Relaxed point defects in Si2CN4 (Aea2)

Each is one defect in a periodic cell, named by the atoms that it adds and removes. Nearby atoms may have rearranged, and its site needn't be the most stable one. Unless it was free, the lattice is the bulk crystal's, which may come from another functional.

One N vacancy (C12N47Si24, charge -3), loosely relaxed in r2SCAN:
83
Lattice="10.9378 0 0 5.4689 -6.9626 -7.2748 5.4689 6.9626 -7.2748" pbc="T T T"
C 16.378 0.09 -14.276
C 19.423 -0.046 -12.829
N 19.194 1.154 -12.373
N 19.22 -1.157 -12.137
N 13.751 -1.215 -11.799
C 13.666 -0.004 -11.839
N 13.58 1.203 -11.814
Si 7.7 -4.101 -9.701
Si 15.928 -2.868 -9.665
Si 10.441 -2.804 -9.698
Si 16.992 2.786 -9.72
Si 11.494 2.861 -9.706
Si 8.76 4.145 -9.733
Si 13.205 -4.341 -9.565
Si 14.241 4.274 -9.634
C 10.947 0.03 -9.478
C 16.492 -0.038 -9.457
N 11.043 1.234 -9.482
N 10.856 -1.173 -9.405
N 16.285 -1.221 -9.444
N 16.686 1.154 -9.395
N 11.633 -3.812 -8.957
N 14.389 -3.177 -8.969
N 13.009 3.184 -8.961
N 15.777 3.736 -8.965
N 17.142 -3.822 -8.944
N 8.92 -3.133 -8.935
N 7.557 3.194 -8.944
N 10.273 3.835 -8.939
Si 11.494 -4.064 -7.265
Si 8.737 -2.785 -7.25
Si 14.293 -2.817 -7.29
Si 13.102 2.758 -7.297
Si 7.679 2.895 -7.256
Si 15.808 4.142 -7.288
Si 10.414 4.211 -7.258
Si 5.999 -4.511 -7.229
N 8.393 -1.123 -7.052
N 14.104 -1.132 -7.089
C 13.63 -0.029 -7.127
N 13.138 1.076 -7.122
C 8.185 0.063 -7.033
N 7.975 1.252 -6.956
N 15.535 5.76 -6.961
N 10.719 5.859 -7.034
C 14.574 6.593 -7.013
N 11.068 -5.682 -6.911
N 7.562 -3.752 -6.501
N 12.962 -3.587 -6.534
N 15.77 -3.216 -6.54
N 10.276 -3.092 -6.514
N 11.632 3.25 -6.515
N 6.206 3.351 -6.494
N 14.41 3.483 -6.508
N 8.913 3.822 -6.488
Si 13.244 -4.258 -4.953
Si 4.967 -2.844 -4.895
Si 14.211 4.206 -4.927
Si 7.737 -4.098 -4.843
Si 10.477 -2.819 -4.82
Si 6.013 2.85 -4.838
Si 11.506 2.861 -4.837
Si 8.725 4.113 -4.778
C 5.424 0.014 -4.692
N 5.541 1.217 -4.745
N 5.278 -1.182 -4.607
C 11.026 0.007 -4.605
N 11.129 1.211 -4.627
N 10.934 -1.196 -4.54
N 11.694 -3.864 -4.131
N 6.211 -3.745 -4.095
N 3.471 -3.242 -4.103
N 8.943 -3.115 -4.061
N 13.018 3.215 -4.102
N 4.798 3.827 -4.095
N 10.268 3.792 -4.085
N 7.555 3.047 -4.043
C 2.796 0.025 -2.254
N 2.895 -1.181 -2.238
N 2.708 1.227 -2.224
N 8.424 -1.111 -2.008
N 8.108 1.175 -1.551
C 8.476 -0.049 -1.234

One N vacancy (C12N47Si24, charge +1), loosely relaxed in r2SCAN:
83
Lattice="10.9378 0 0 5.4689 -6.9626 -7.2748 5.4689 6.9626 -7.2748" pbc="T T T"
C 16.407 -0.014 -14.293
N 13.806 -1.258 -11.903
C 13.654 -0.065 -11.875
C 19.151 0.034 -11.871
N 19.014 1.229 -11.924
N 19.303 -1.159 -11.766
N 13.481 1.127 -11.795
Si 7.67 -4.194 -9.711
Si 13.131 -4.142 -9.691
Si 10.383 -2.823 -9.672
Si 15.876 -2.827 -9.701
Si 11.493 2.793 -9.673
Si 16.932 2.811 -9.701
Si 8.749 4.115 -9.69
Si 14.202 4.17 -9.713
C 16.403 -0.007 -9.459
N 10.73 -1.202 -9.365
N 16.351 -1.217 -9.432
C 10.94 -0.016 -9.4
N 11.148 1.171 -9.37
N 16.453 1.203 -9.43
N 17.054 -3.897 -8.957
N 14.344 -3.138 -8.958
N 7.527 3.121 -8.96
N 15.757 3.886 -8.956
N 11.607 -3.802 -8.949
N 8.856 -3.209 -8.943
N 13.019 3.182 -8.943
N 10.269 3.768 -8.946
Si 5.987 -4.258 -7.299
Si 11.448 -4.152 -7.269
Si 8.68 -2.872 -7.266
Si 14.209 -2.807 -7.276
Si 7.662 2.788 -7.277
Si 13.199 2.853 -7.265
Si 10.426 4.123 -7.269
Si 15.884 4.244 -7.297
C 5.567 -6.488 -7.182
N 16.276 6.282 -7.177
N 11.123 -5.784 -6.983
N 8.219 -1.266 -6.966
N 14.028 -1.145 -6.983
C 8.042 -0.069 -7.005
C 13.833 0.05 -7.001
N 7.837 1.125 -6.988
N 13.665 1.249 -6.961
N 10.751 5.757 -6.991
N 7.489 -3.952 -6.53
N 12.95 -3.713 -6.527
N 15.692 -3.376 -6.515
N 10.205 -3.203 -6.528
N 11.671 3.177 -6.527
N 6.181 3.361 -6.518
N 8.924 3.689 -6.525
N 14.381 3.942 -6.529
Si 13.135 -4.109 -4.86
Si 4.956 -2.857 -4.856
Si 10.387 -2.829 -4.858
Si 5.978 2.838 -4.859
Si 11.485 2.802 -4.858
Si 8.74 4.081 -4.857
Si 7.667 -4.217 -4.818
N 5.383 -1.217 -4.751
C 5.467 -0.009 -4.763
Si 14.203 4.194 -4.814
N 5.549 1.199 -4.75
N 10.739 -1.201 -4.608
C 10.934 -0.013 -4.635
N 11.127 1.177 -4.6
N 6.156 -3.824 -4.083
N 11.62 -3.782 -4.1
N 3.429 -3.156 -4.102
N 8.878 -3.209 -4.102
N 7.506 3.129 -4.103
N 12.997 3.174 -4.103
N 4.78 3.805 -4.083
N 10.257 3.76 -4.098
N 8.344 -1.177 -2.173
C 2.724 -0.045 -2.167
C 8.209 0.02 -2.175
N 2.875 -1.238 -2.105
N 2.552 1.149 -2.146
N 8.089 1.217 -2.098

One N vacancy (C12N47Si24, charge -1), loosely relaxed in r2SCAN:
83
Lattice="10.9378 0 0 5.4689 -6.9626 -7.2748 5.4689 6.9626 -7.2748" pbc="T T T"
C 16.405 0.01 -14.333
C 10.832 -0.246 -13.4
N 13.791 -1.185 -11.896
C 13.672 0.017 -11.891
C 19.106 -0.016 -11.883
N 18.913 1.174 -11.853
N 19.26 -1.212 -11.844
N 13.57 1.215 -11.817
Si 7.657 -4.126 -9.707
Si 13.158 -4.129 -9.71
Si 10.413 -2.818 -9.715
Si 15.903 -2.802 -9.697
Si 11.486 2.819 -9.716
Si 16.941 2.854 -9.706
Si 8.757 4.154 -9.722
Si 14.205 4.159 -9.711
N 10.807 -1.192 -9.478
N 16.194 -1.141 -9.477
C 10.954 0.003 -9.486
C 16.366 0.049 -9.468
N 11.098 1.2 -9.417
N 16.526 1.247 -9.401
N 11.637 -3.78 -8.967
N 17.115 -3.74 -8.975
N 8.905 -3.177 -8.968
N 14.37 -3.163 -8.966
N 7.529 3.195 -8.965
N 13.006 3.164 -8.959
N 10.269 3.794 -8.963
N 15.738 3.854 -8.957
Si 5.949 -4.475 -7.298
Si 11.473 -4.129 -7.288
Si 8.713 -2.835 -7.285
Si 14.245 -2.839 -7.275
Si 7.682 2.828 -7.291
Si 13.142 2.806 -7.281
Si 10.418 4.15 -7.287
Si 15.873 4.156 -7.27
N 8.391 -1.18 -7.066
C 8.204 0.008 -7.07
N 11.066 -5.755 -7.042
N 13.84 -1.205 -7.023
C 13.673 -0.013 -7.042
N 8.022 1.202 -7.017
N 13.502 1.184 -7
N 10.805 5.773 -7.015
N 5.269 5.799 -6.891
N 15.739 -3.201 -6.55
N 7.52 -3.791 -6.543
N 12.991 -3.794 -6.54
N 10.262 -3.153 -6.545
N 6.169 3.201 -6.54
N 11.629 3.179 -6.535
N 8.901 3.792 -6.54
N 14.36 3.783 -6.538
Si 7.681 -4.137 -4.888
Si 13.146 -4.147 -4.861
Si 4.956 -2.845 -4.902
Si 10.407 -2.804 -4.867
Si 6.012 2.816 -4.865
Si 11.467 2.837 -4.851
Si 14.205 4.138 -4.858
Si 8.74 4.165 -4.863
N 5.315 -1.203 -4.611
N 10.781 -1.176 -4.602
C 5.479 -0.011 -4.649
C 10.916 0.022 -4.627
N 5.638 1.188 -4.629
N 11.045 1.22 -4.594
N 6.174 -3.784 -4.108
N 11.633 -3.761 -4.11
N 3.442 -3.197 -4.113
N 8.898 -3.16 -4.109
N 7.53 3.176 -4.117
N 13.001 3.151 -4.128
N 4.789 3.781 -4.117
N 10.26 3.829 -4.118
N 2.931 -1.181 -2.193
N 8.307 -1.193 -2.157
C 2.749 0.013 -2.211
C 8.188 0.007 -2.191
N 2.574 1.203 -2.174
N 8.051 1.203 -2.171

One N vacancy (C12N47Si24, charge -2, atomic moments summing to 0.5 μB), loosely relaxed in r2SCAN:
83
Lattice="10.9378 0 0 5.4689 -6.9626 -7.2748 5.4689 6.9626 -7.2748" pbc="T T T"
C 16.382 0.078 -14.272
C 19.427 -0.046 -12.835
N 19.214 1.161 -12.391
N 19.222 -1.15 -12.136
C 13.666 -0.018 -11.855
N 13.757 -1.226 -11.808
N 13.568 1.19 -11.849
Si 7.72 -4.115 -9.717
Si 10.444 -2.809 -9.703
Si 15.9 -2.844 -9.691
Si 11.492 2.846 -9.699
Si 16.986 2.787 -9.719
Si 8.755 4.134 -9.725
Si 13.2 -4.35 -9.571
Si 14.239 4.277 -9.633
C 10.946 0.019 -9.468
C 16.499 -0.038 -9.456
N 11.046 1.222 -9.476
N 10.853 -1.184 -9.391
N 16.316 -1.229 -9.437
N 16.676 1.152 -9.397
N 11.629 -3.824 -8.96
N 14.38 -3.17 -8.973
N 13.009 3.184 -8.966
N 15.776 3.745 -8.967
N 17.137 -3.811 -8.947
N 8.918 -3.143 -8.934
N 7.553 3.182 -8.945
N 10.273 3.827 -8.944
Si 6.051 -4.194 -7.258
Si 11.494 -4.082 -7.268
Si 8.764 -2.774 -7.257
Si 14.257 -2.802 -7.301
Si 13.111 2.765 -7.301
Si 7.677 2.885 -7.258
Si 10.415 4.203 -7.262
Si 15.814 4.157 -7.29
N 14.139 -1.125 -7.073
C 13.658 -0.022 -7.116
N 13.169 1.081 -7.115
N 8.358 -1.144 -7.03
C 8.167 0.048 -7.024
N 7.964 1.236 -6.959
N 10.718 5.849 -7.032
N 15.564 5.79 -6.968
C 14.573 6.592 -7.017
N 11.074 -5.693 -6.904
N 7.564 -3.758 -6.5
N 12.954 -3.581 -6.531
N 15.751 -3.226 -6.526
N 10.272 -3.111 -6.509
N 11.637 3.243 -6.521
N 6.205 3.352 -6.496
N 14.41 3.506 -6.511
N 8.914 3.807 -6.493
Si 13.235 -4.264 -4.951
Si 4.958 -2.84 -4.857
Si 14.21 4.213 -4.925
Si 7.741 -4.113 -4.815
Si 10.479 -2.823 -4.816
Si 6.01 2.847 -4.842
Si 11.503 2.849 -4.849
Si 8.719 4.096 -4.79
C 5.427 0.01 -4.701
N 5.537 1.211 -4.748
N 5.292 -1.19 -4.623
C 11.027 0.001 -4.604
N 11.136 1.204 -4.617
N 10.932 -1.203 -4.544
N 11.69 -3.872 -4.131
N 6.205 -3.764 -4.098
N 3.462 -3.244 -4.101
N 8.939 -3.118 -4.064
N 13.01 3.22 -4.101
N 4.795 3.823 -4.097
N 10.265 3.78 -4.091
N 7.552 3.038 -4.044
N 2.882 -1.19 -2.233
C 2.775 0.012 -2.241
N 2.668 1.215 -2.195
N 8.418 -1.107 -2.008
N 8.135 1.187 -1.527
C 8.477 -0.052 -1.228

One N vacancy (C12N47Si24, charge -4, atomic moments summing to 0.6 μB), loosely relaxed in r2SCAN:
83
Lattice="10.9378 0 0 5.4689 -6.9626 -7.2748 5.4689 6.9626 -7.2748" pbc="T T T"
C 16.374 0.1 -14.278
C 19.432 -0.06 -12.908
N 19.151 1.144 -12.438
N 19.267 -1.14 -12.129
N 13.756 -1.212 -11.784
C 13.664 -0.001 -11.83
N 13.578 1.207 -11.808
Si 7.698 -4.094 -9.705
Si 15.927 -2.882 -9.657
Si 10.434 -2.799 -9.703
Si 16.984 2.783 -9.713
Si 11.495 2.876 -9.7
Si 8.752 4.14 -9.734
Si 14.26 4.306 -9.62
Si 13.198 -4.371 -9.543
C 16.52 -0.055 -9.462
C 10.929 0.044 -9.49
N 11.03 1.248 -9.488
N 10.835 -1.159 -9.418
N 16.305 -1.238 -9.442
N 16.729 1.133 -9.408
N 11.629 -3.786 -8.953
N 14.387 -3.182 -8.965
N 13.002 3.206 -8.955
N 15.763 3.689 -8.952
N 17.141 -3.836 -8.936
N 8.916 -3.132 -8.929
N 7.553 3.197 -8.938
N 10.266 3.842 -8.936
Si 11.496 -4.053 -7.268
Si 14.29 -2.817 -7.288
Si 13.096 2.755 -7.297
Si 10.408 4.221 -7.253
Si 15.791 4.165 -7.271
Si 6.004 -4.536 -7.217
Si 8.739 -2.784 -7.245
C 13.61 -0.033 -7.154
N 13.082 1.055 -7.17
Si 7.67 2.904 -7.248
N 8.401 -1.118 -7.055
N 14.123 -1.121 -7.103
C 8.204 0.07 -7.037
N 8.008 1.261 -6.962
N 15.607 5.754 -6.98
N 10.702 5.87 -7.031
C 14.573 6.617 -7.04
N 11.047 -5.669 -6.918
N 7.562 -3.74 -6.492
N 12.948 -3.552 -6.524
N 15.767 -3.226 -6.539
N 10.273 -3.089 -6.509
N 6.198 3.322 -6.488
N 11.622 3.252 -6.512
N 14.404 3.425 -6.491
N 8.906 3.833 -6.481
Si 13.235 -4.283 -4.963
Si 4.958 -2.86 -4.894
Si 14.225 4.226 -4.946
Si 7.74 -4.088 -4.835
Si 10.475 -2.818 -4.814
Si 6.014 2.84 -4.834
Si 11.511 2.872 -4.832
Si 8.715 4.108 -4.768
C 5.425 -0.002 -4.681
N 5.554 1.199 -4.727
N 5.267 -1.197 -4.604
N 10.942 -1.192 -4.557
C 11.036 0.011 -4.607
N 11.149 1.215 -4.62
N 11.688 -3.862 -4.125
N 6.211 -3.744 -4.092
N 3.467 -3.265 -4.098
N 8.942 -3.106 -4.057
N 13.015 3.238 -4.097
N 4.799 3.808 -4.089
N 10.262 3.786 -4.079
N 7.554 3.037 -4.033
N 2.894 -1.179 -2.255
C 2.796 0.027 -2.268
N 2.715 1.23 -2.243
N 8.499 -1.07 -2.04
N 8.043 1.168 -1.509
C 8.503 -0.053 -1.162

One Si vacancy (C12N48Si23, charge -4), loosely relaxed in r2SCAN:
83
Lattice="10.9378 0 0 5.4689 -6.9626 -7.2748 5.4689 6.9626 -7.2748" pbc="T T T"
C 16.41 0.045 -14.37
C 10.536 -0.073 -13.905
N 19.353 -1.218 -11.873
N 13.863 -1.136 -11.901
C 19.09 -0.04 -11.879
C 13.633 0.053 -11.839
N 18.734 1.111 -11.78
N 13.414 1.227 -11.699
Si 11.495 2.867 -9.757
Si 7.689 -4.223 -9.729
Si 13.197 -4.102 -9.703
Si 15.989 -2.964 -9.652
Si 10.412 -2.822 -9.727
Si 16.938 2.752 -9.71
Si 8.725 4.083 -9.69
Si 14.255 4.142 -9.705
N 10.737 -1.159 -9.552
C 16.441 -0.081 -9.473
C 10.943 0.029 -9.542
N 16.501 1.137 -9.458
N 11.141 1.22 -9.471
N 16.368 -1.278 -9.436
N 17.101 -4.058 -9.194
N 11.675 -3.728 -8.966
N 8.926 -3.223 -8.983
N 14.414 -3.18 -8.953
N 7.533 3.07 -8.952
N 12.99 3.224 -8.955
N 15.757 3.752 -8.956
N 10.256 3.765 -8.94
N 13.352 -1.183 -7.389
Si 11.532 -4.079 -7.281
Si 8.725 -2.916 -7.283
Si 14.232 -2.712 -7.277
Si 7.699 2.775 -7.264
Si 13.167 2.846 -7.282
Si 10.416 4.162 -7.28
Si 15.959 4.211 -7.286
C 13.434 0.008 -7.225
N 11.111 -5.725 -7.078
N 8.439 -1.209 -7.142
C 8.282 -0.024 -7.073
N 10.771 5.811 -7.065
N 13.498 1.207 -7.022
N 5.512 5.754 -7.005
N 8.155 1.181 -6.948
N 10.338 -3.095 -6.557
N 14.412 3.799 -6.57
N 7.651 -3.878 -6.538
N 13.049 -3.795 -6.525
N 15.642 -2.553 -6.478
N 6.173 3.104 -6.548
N 11.658 3.239 -6.521
N 8.895 3.811 -6.542
N 4.708 -5.972 -6.25
Si 13.158 -4.188 -4.859
Si 7.632 -4.104 -4.935
Si 10.416 -2.81 -4.86
Si 4.898 -2.705 -4.874
Si 6.063 2.795 -4.865
Si 14.268 4.12 -4.892
Si 8.775 4.202 -4.858
Si 11.513 2.859 -4.821
N 11.082 1.214 -4.705
C 10.942 0.02 -4.647
N 5.755 1.163 -4.583
N 10.788 -1.175 -4.547
C 5.455 0.008 -4.379
N 13.092 3.113 -4.184
N 11.634 -3.781 -4.104
N 6.158 -3.663 -4.124
N 3.44 -3.281 -4.061
N 8.913 -3.178 -4.095
N 5.172 -1.137 -4.12
N 7.564 3.215 -4.111
N 4.843 3.765 -4.131
N 10.284 3.848 -4.132
N 2.835 1.12 -2.371
C 2.803 -0.077 -2.254
C 8.249 0.012 -2.198
N 8.005 1.192 -2.236
N 2.79 -1.283 -2.104
N 8.462 -1.175 -2.125

One Si vacancy (C12N48Si23, charge -3, atomic moments summing to 0.7 μB), loosely relaxed in r2SCAN:
83
Lattice="10.9378 0 0 5.4689 -6.9626 -7.2748 5.4689 6.9626 -7.2748" pbc="T T T"
C 16.414 0.036 -14.362
C 10.577 -0.088 -13.967
N 19.346 -1.209 -11.871
N 13.893 -1.15 -11.894
C 19.085 -0.03 -11.874
C 13.646 0.035 -11.849
N 18.758 1.127 -11.787
N 13.409 1.209 -11.73
Si 11.48 2.872 -9.752
Si 7.73 -4.221 -9.722
Si 13.197 -4.112 -9.702
Si 10.435 -2.807 -9.731
Si 16.933 2.754 -9.711
Si 8.715 4.093 -9.687
Si 14.241 4.14 -9.719
Si 15.974 -2.936 -9.629
N 10.756 -1.155 -9.54
C 16.452 -0.076 -9.456
C 10.95 0.035 -9.536
N 11.136 1.226 -9.473
N 16.381 -1.275 -9.418
N 16.514 1.138 -9.445
N 17.138 -4.012 -9.148
N 11.676 -3.737 -8.965
N 8.941 -3.201 -8.996
N 12.985 3.224 -8.964
N 15.737 3.735 -8.957
N 14.407 -3.181 -8.946
N 7.522 3.084 -8.946
N 10.247 3.778 -8.941
N 13.359 -1.173 -7.369
Si 11.521 -4.093 -7.284
Si 8.739 -2.881 -7.308
Si 14.222 -2.704 -7.268
Si 7.697 2.783 -7.262
Si 13.159 2.844 -7.291
Si 10.416 4.161 -7.28
Si 15.937 4.182 -7.291
C 13.446 0.018 -7.215
N 11.114 -5.734 -7.069
N 8.408 -1.207 -7.121
C 8.257 -0.019 -7.059
N 5.504 5.746 -7.106
N 10.777 5.803 -7.054
N 13.515 1.219 -7.022
N 8.129 1.182 -6.939
N 7.694 -3.903 -6.567
N 10.319 -3.11 -6.558
N 14.397 3.803 -6.565
N 13.028 -3.784 -6.525
N 15.628 -2.581 -6.473
N 6.178 3.131 -6.537
N 11.651 3.225 -6.526
N 8.907 3.794 -6.529
N 4.79 -5.972 -6.301
Si 13.149 -4.173 -4.858
Si 7.615 -4.124 -4.938
Si 10.402 -2.826 -4.86
Si 4.887 -2.702 -4.87
Si 6.053 2.805 -4.859
Si 14.254 4.131 -4.885
Si 11.513 2.837 -4.84
Si 8.783 4.182 -4.845
N 11.099 1.196 -4.688
N 10.775 -1.191 -4.558
C 10.943 0.002 -4.646
N 5.744 1.179 -4.585
C 5.453 0.02 -4.391
N 13.075 3.117 -4.165
N 11.623 -3.789 -4.104
N 6.15 -3.683 -4.129
N 3.418 -3.255 -4.059
N 8.89 -3.187 -4.112
N 5.174 -1.127 -4.138
N 7.558 3.215 -4.107
N 4.832 3.778 -4.13
N 10.288 3.801 -4.101
N 2.851 1.134 -2.338
C 2.811 -0.065 -2.234
C 8.246 0.008 -2.207
N 8.012 1.19 -2.227
N 2.79 -1.27 -2.094
N 8.46 -1.179 -2.146

One C vacancy (C11N48Si24, charge -3, atomic moments summing to 0.7 μB), loosely relaxed in r2SCAN:
83
Lattice="10.9378 0 0 5.4689 -6.9626 -7.2748 5.4689 6.9626 -7.2748" pbc="T T T"
C 16.406 0.014 -14.357
N 13.53 1.193 -12.15
C 13.678 0.008 -11.963
N 19.472 -1.247 -11.874
C 19.144 -0.084 -11.898
N 18.797 1.068 -11.854
N 13.851 -1.168 -11.73
Si 8.737 4.137 -9.767
Si 13.17 -4.151 -9.676
Si 10.419 -2.871 -9.744
Si 15.851 -2.805 -9.734
N 16.281 -1.182 -9.694
Si 11.455 2.817 -9.741
Si 16.955 2.808 -9.748
Si 14.194 4.093 -9.693
Si 7.639 -4.112 -9.643
N 10.814 -1.228 -9.635
C 10.96 -0.032 -9.573
C 16.447 0 -9.581
N 11.114 1.162 -9.476
N 16.624 1.183 -9.461
N 11.633 -3.798 -8.952
N 14.371 -3.162 -8.956
N 8.9 -3.139 -8.958
N 7.498 3.219 -9.012
N 10.229 3.756 -8.961
N 17.081 -3.687 -8.915
N 12.958 3.152 -8.945
N 15.676 3.658 -8.946
Si 11.474 -4.11 -7.271
Si 8.755 -2.65 -7.295
Si 13.12 2.747 -7.277
Si 7.491 3.119 -7.251
Si 10.393 4.136 -7.288
Si 5.862 -3.532 -7.186
Si 14.374 -2.863 -7.202
N 13.417 -1.281 -7.182
C 8.356 0.212 -7.164
N 8.251 1.405 -7.181
Si 15.949 3.784 -7.233
N 8.518 -1.008 -7.116
C 13.47 -0.084 -7.106
N 10.863 5.769 -7.091
N 11.013 -5.743 -7.022
N 13.491 1.141 -6.99
N 6.396 4.701 -6.906
N 15.925 -2.026 -6.74
N 12.978 -3.81 -6.539
N 7.497 -3.567 -6.544
N 10.247 -3.128 -6.541
N 5.977 2.501 -6.473
N 11.613 3.166 -6.525
N 14.356 3.735 -6.542
N 8.897 3.866 -6.505
N 15.591 -4.367 -6.323
Si 4.887 -2.96 -5.066
Si 13.146 -4.229 -4.9
Si 7.645 -4.112 -4.92
Si 10.401 -2.842 -4.856
Si 11.452 2.807 -4.852
Si 14.237 4.058 -4.854
Si 5.994 2.517 -4.76
Si 8.691 4.159 -4.839
C 10.934 -0.026 -4.597
N 11.112 1.166 -4.601
N 10.756 -1.216 -4.519
N 5.209 -1.365 -4.21
C 5.488 -0.203 -4.227
N 6.183 -3.792 -4.109
N 11.613 -3.827 -4.15
N 3.401 -3.26 -4.142
N 8.892 -3.215 -4.1
N 5.778 0.985 -4.105
N 7.507 3.127 -4.099
N 12.958 3.173 -4.078
N 4.77 3.589 -4.1
N 10.216 3.741 -4.118
N 2.94 -1.165 -2.229
N 8.402 -1.218 -2.162
C 2.722 0.019 -2.193
C 8.246 -0.019 -2.16
N 2.502 1.207 -2.104
N 8.105 1.179 -2.1

One interstitial N atom (C12N49Si24, charge +1), loosely relaxed in r2SCAN:
85
Lattice="10.9378 0 0 5.4689 -6.9626 -7.2748 5.4689 6.9626 -7.2748" pbc="T T T"
C 16.395 0.012 -14.323
C 21.364 -0.357 -14.076
N 19.35 -1.223 -12.094
N 13.509 1.261 -12.05
C 19.111 -0.053 -11.912
C 13.658 0.069 -11.94
N 13.785 -1.123 -11.792
N 18.891 1.117 -11.712
Si 13.157 -4.183 -9.712
Si 7.707 -4.099 -9.703
Si 10.455 -2.817 -9.731
Si 15.836 -2.779 -9.718
Si 11.432 2.828 -9.722
Si 16.98 2.788 -9.711
Si 14.19 4.108 -9.672
Si 8.717 4.177 -9.707
N 10.858 -1.195 -9.529
C 10.941 0.008 -9.535
N 11.021 1.21 -9.493
N 16.073 -1.154 -9.373
C 16.392 0.005 -9.415
N 16.703 1.166 -9.376
N 11.651 -3.8 -8.956
N 17.139 -3.639 -8.968
N 8.938 -3.134 -8.968
N 12.951 3.137 -8.957
N 10.236 3.82 -8.958
N 14.381 -3.257 -8.939
N 7.512 3.22 -8.934
N 15.697 3.656 -8.944
Si 11.476 -4.163 -7.274
Si 6.09 -3.799 -7.286
Si 14.163 -2.88 -7.276
Si 8.845 -2.721 -7.301
Si 13.038 2.708 -7.291
Si 7.736 2.851 -7.274
Si 15.811 3.765 -7.273
Si 10.406 4.18 -7.278
N 5.935 -5.559 -7.206
N 8.538 -1.091 -7.093
C 13.476 -0.122 -7.09
C 8.413 0.103 -7.085
N 13.326 1.071 -7.089
N 10.965 -5.747 -7.021
N 13.6 -1.318 -7.035
N 8.311 1.299 -7.015
N 10.888 5.77 -7.01
N 16.095 5.478 -6.949
N 15.802 -6.001 -6.655
N 13.02 -3.931 -6.523
N 7.564 -3.56 -6.505
N 10.316 -3.125 -6.518
N 15.713 -3.058 -6.524
N 6.182 3.022 -6.522
N 11.565 3.141 -6.523
N 14.326 3.556 -6.513
N 8.861 3.926 -6.536
Si 7.691 -4.051 -4.859
Si 14.195 4.075 -4.876
Si 13.143 -4.214 -4.83
Si 4.91 -2.796 -4.828
Si 10.445 -2.795 -4.831
Si 6.03 2.775 -4.821
Si 11.429 2.836 -4.833
Si 8.713 4.223 -4.847
N 5.24 -1.187 -4.484
N 10.832 -1.178 -4.532
C 5.463 -0.006 -4.509
C 10.939 0.024 -4.548
N 5.684 1.176 -4.461
N 11.043 1.225 -4.491
N 6.156 -3.762 -4.121
N 11.63 -3.811 -4.099
N 3.412 -3.211 -4.098
N 8.912 -3.129 -4.081
N 7.53 3.2 -4.101
N 12.959 3.194 -4.096
N 4.788 3.768 -4.132
N 10.236 3.861 -4.115
N 2.881 -1.153 -2.201
C 8.22 -0.051 -2.169
C 2.74 0.044 -2.218
N 8.014 1.132 -2.244
N 2.597 1.241 -2.182
N 8.443 -1.231 -2.018

One interstitial N atom (C12N49Si24, charge +3), loosely relaxed in r2SCAN:
85
Lattice="10.9378 0 0 5.4689 -6.9626 -7.2748 5.4689 6.9626 -7.2748" pbc="T T T"
C 10.992 -0.034 -14.307
C 16.359 0.076 -14.289
N 13.709 -1.283 -12.562
C 13.54 -0.015 -12.261
N 13.454 1.119 -12.02
N 19.363 -1.171 -11.884
C 19.145 0.014 -11.913
N 18.922 1.197 -11.895
Si 7.686 -4.119 -9.706
Si 10.4 -2.815 -9.714
Si 11.449 2.78 -9.684
Si 16.92 2.839 -9.718
Si 14.18 4.136 -9.667
Si 8.726 4.184 -9.738
Si 13.123 -4.182 -9.619
Si 15.886 -2.796 -9.646
N 10.865 -1.21 -9.495
N 16.235 -1.17 -9.457
C 10.93 -0.009 -9.464
C 16.42 0.022 -9.455
N 11.015 1.192 -9.381
N 16.594 1.214 -9.404
N 17.097 -3.792 -8.952
N 14.344 -3.151 -8.955
N 8.875 -3.111 -8.954
N 7.508 3.21 -8.967
N 10.249 3.824 -8.965
N 11.595 -3.796 -8.939
N 12.971 3.132 -8.945
N 15.709 3.797 -8.947
Si 5.998 -4.16 -7.288
Si 11.463 -4.058 -7.258
Si 14.211 -2.795 -7.269
Si 8.729 -2.739 -7.29
Si 7.595 2.757 -7.344
Si 13.127 2.795 -7.265
Si 15.864 4.125 -7.271
Si 10.5 4.221 -7.347
N 5.725 -5.809 -7.02
N 13.951 -1.159 -6.985
N 8.364 -1.089 -7.024
C 13.662 0.009 -6.977
C 8.34 0.108 -6.989
N 10.55 5.863 -6.98
N 11.154 -5.727 -6.948
N 13.369 1.178 -6.903
N 8.337 1.332 -6.896
N 5.393 5.728 -6.949
N 8.294 5.374 -6.601
N 7.509 -3.728 -6.531
N 12.968 -3.726 -6.521
N 15.706 -3.236 -6.528
N 10.226 -3.125 -6.517
N 6.143 3.113 -6.528
N 11.604 3.257 -6.513
N 14.349 3.772 -6.533
N 8.786 3.995 -6.537
Si 13.124 -4.136 -4.854
Si 7.639 -4.012 -4.866
Si 4.93 -2.859 -4.86
Si 14.212 4.162 -4.857
Si 10.398 -2.771 -4.837
Si 5.95 2.745 -4.845
Si 11.492 2.838 -4.837
Si 8.742 3.943 -4.726
N 5.409 -1.267 -4.611
N 10.691 -1.136 -4.566
C 5.514 -0.068 -4.613
C 10.872 0.054 -4.601
N 5.639 1.131 -4.56
N 11.023 1.253 -4.583
N 6.143 -3.852 -4.096
N 11.612 -3.748 -4.107
N 3.423 -3.193 -4.111
N 8.891 -3.21 -4.075
N 7.481 3.126 -4.054
N 12.981 3.213 -4.103
N 4.78 3.757 -4.11
N 10.258 3.836 -4.082
N 2.888 -1.16 -2.247
C 2.761 0.038 -2.243
N 2.643 1.236 -2.167
N 8.276 -1.222 -2.131
C 8.17 -0.022 -2.141
N 8.056 1.178 -2.084
